Relaxed structures from a DFT study of gaseous Hf(SiMe3)(OMe)3; name: trimethoxo(trimethylsilyl)hafnium

They can include metastable forms and fragments. An ion may have rearranged or come apart. Learned potentials proposed many of the starting structures.

The neutral form of Hf(SiMe3)(OMe)3 (6 C, 18 H, 1 Hf, 3 O and 1 Si atoms, singlet), relaxed in ωB97X-D3(BJ):
29
pbc="F F F"
Hf 0.854 0.517 -0.506
C -2.795 0.311 0.687
Si -1.223 -0.744 0.714
C -0.846 -1.124 2.529
C -1.647 -2.389 -0.118
H -3.629 -0.209 1.187
H -3.108 0.536 -0.346
H -2.638 1.272 1.203
H -1.7 -1.629 3.013
H -0.635 -0.203 3.096
H 0.033 -1.782 2.625
H -1.929 -2.241 -1.173
H -0.79 -3.081 -0.097
H -2.492 -2.884 0.391
C -0.004 0.722 -3.704
O 0.295 0.632 -2.344
H -0.036 1.777 -4.029
H -0.987 0.267 -3.913
H 0.755 0.196 -4.309
C 1.064 3.461 1.008
O 0.943 2.203 0.416
H 0.268 3.612 1.758
H 0.981 4.261 0.252
H 2.039 3.564 1.516
C 3.483 -1.433 0.036
O 2.343 -0.659 -0.189
H 3.918 -1.778 -0.919
H 4.251 -0.853 0.577
H 3.232 -2.321 0.641

The cation of Hf(SiMe3)(OMe)3 (6 C, 18 H, 1 Hf, 3 O and 1 Si atoms, charge +1, doublet), relaxed in ωB97X-D3(BJ):
29
pbc="F F F"
Hf 0.804 0.49 -0.477
C -2.797 0.342 0.493
Si -1.416 -0.852 0.808
C -0.756 -0.916 2.539
C -1.481 -2.458 -0.112
H -3.714 -0.051 0.969
H -3.002 0.456 -0.582
H -2.591 1.331 0.928
H -1.51 -1.41 3.181
H -0.577 0.089 2.948
H 0.172 -1.503 2.603
H -1.701 -2.311 -1.179
H -0.544 -3.026 -0.011
H -2.294 -3.074 0.316
C -0.071 0.788 -3.648
O 0.205 0.611 -2.273
H -0.043 1.858 -3.904
H -1.073 0.393 -3.876
H 0.672 0.25 -4.255
C 1.048 3.372 1.12
O 0.857 2.114 0.504
H 0.333 3.488 1.949
H 0.883 4.18 0.39
H 2.071 3.446 1.518
C 3.354 -1.553 0.015
O 2.201 -0.749 -0.135
H 3.737 -1.852 -0.972
H 4.135 -0.995 0.554
H 3.1 -2.457 0.59

The anion of Hf(SiMe3)(OMe)3 (6 C, 18 H, 1 Hf, 3 O and 1 Si atoms, charge -1, doublet), relaxed in ωB97X-D3(BJ):
29
pbc="F F F"
Hf -0.506 -1.019 0.883
C -0.151 2.835 -0.097
Si 0.124 1.079 -0.81
C -0.832 1.135 -2.468
C 1.953 1.185 -1.412
H -1.216 2.991 0.144
H 0.161 3.617 -0.814
H 0.42 2.98 0.836
H -0.496 1.977 -3.102
H -0.694 0.201 -3.04
H -1.914 1.25 -2.286
H 2.114 2.053 -2.079
H 2.244 0.275 -1.965
H 2.648 1.282 -0.559
C 0.585 -2.652 -1.731
O -0.053 -2.318 -0.549
H 1.563 -3.142 -1.542
H 0.779 -1.764 -2.364
H -0.025 -3.36 -2.33
C -3.179 -2.178 2.467
O -1.93 -1.927 1.935
H -3.93 -1.438 2.125
H -3.163 -2.143 3.577
H -3.55 -3.184 2.177
C 1.835 0.472 2.607
O 0.738 -0.293 2.249
H 1.703 0.914 3.616
H 2.007 1.306 1.898
H 2.765 -0.134 2.634

The neutral form of Hf(SiMe3)(OMe)2 (5 C, 15 H, 1 Hf, 2 O and 1 Si atoms, doublet), relaxed in ωB97X-D3(BJ):
24
pbc="F F F"
Hf 0.664 -1.106 0.131
C -2.015 1.597 0.989
Si -0.639 1.296 -0.277
C -1.449 1.374 -1.986
C 0.535 2.777 -0.159
H -1.619 1.626 2.017
H -2.781 0.806 0.949
H -2.515 2.561 0.793
H -0.705 1.262 -2.791
H -2.196 0.574 -2.11
H -1.961 2.34 -2.133
H -0.009 3.721 -0.333
H 1.005 2.837 0.836
H 1.344 2.713 -0.905
C 3.08 -1.151 2.403
O 2.058 -1.039 1.453
H 3.541 -2.153 2.37
H 3.866 -0.401 2.212
H 2.682 -0.985 3.419
C -0.591 -3.77 -1.395
O -0.121 -2.593 -0.803
H -1.56 -4.062 -0.955
H -0.733 -3.625 -2.48
H 0.122 -4.599 -1.245

The cation of Hf(SiMe3)(OMe)2 (5 C, 15 H, 1 Hf, 2 O and 1 Si atoms, charge +1, singlet), relaxed in ωB97X-D3(BJ):
24
pbc="F F F"
Hf -0.662 1.579 0.73
C 2.427 0.782 -1.303
Si 1.348 -0.048 -0.017
C 0.423 -1.501 -0.759
C 2.344 -0.584 1.476
H 3.174 0.059 -1.673
H 2.979 1.643 -0.893
H 1.841 1.126 -2.17
H -0.249 -1.978 -0.029
H -0.174 -1.201 -1.634
H 1.145 -2.264 -1.095
H 3.091 -1.333 1.165
H 1.709 -1.049 2.246
H 2.89 0.254 1.937
C -2.275 -0.64 2.48
O -1.495 0.391 1.888
H -3.293 -0.618 2.065
H -2.313 -0.482 3.567
H -1.807 -1.613 2.266
C -2.257 1.484 -2.104
O -1.489 1.701 -0.927
H -1.65 1.75 -2.981
H -2.549 0.426 -2.162
H -3.157 2.116 -2.072

The anion of Hf(SiMe3)(OMe)2 (5 C, 15 H, 1 Hf, 2 O and 1 Si atoms, charge -1, singlet), relaxed in ωB97X-D3(BJ):
24
pbc="F F F"
Hf 0.091 -1.402 0.337
C -1.234 2.372 0.861
Si -0.112 1.33 -0.28
C -0.79 1.67 -2.032
C 1.563 2.248 -0.248
H -0.88 2.332 1.905
H -2.269 1.99 0.852
H -1.255 3.431 0.546
H -0.175 1.163 -2.795
H -1.82 1.285 -2.132
H -0.803 2.751 -2.263
H 1.455 3.305 -0.551
H 2.001 2.223 0.765
H 2.285 1.767 -0.929
C 2.556 -2.084 2.443
O 1.574 -1.627 1.582
H 3.148 -2.9 1.985
H 3.26 -1.27 2.71
H 2.118 -2.471 3.385
C -2.164 -3.247 -1.242
O -1.301 -2.341 -0.653
H -2.891 -3.647 -0.508
H -2.741 -2.772 -2.06
H -1.616 -4.106 -1.678
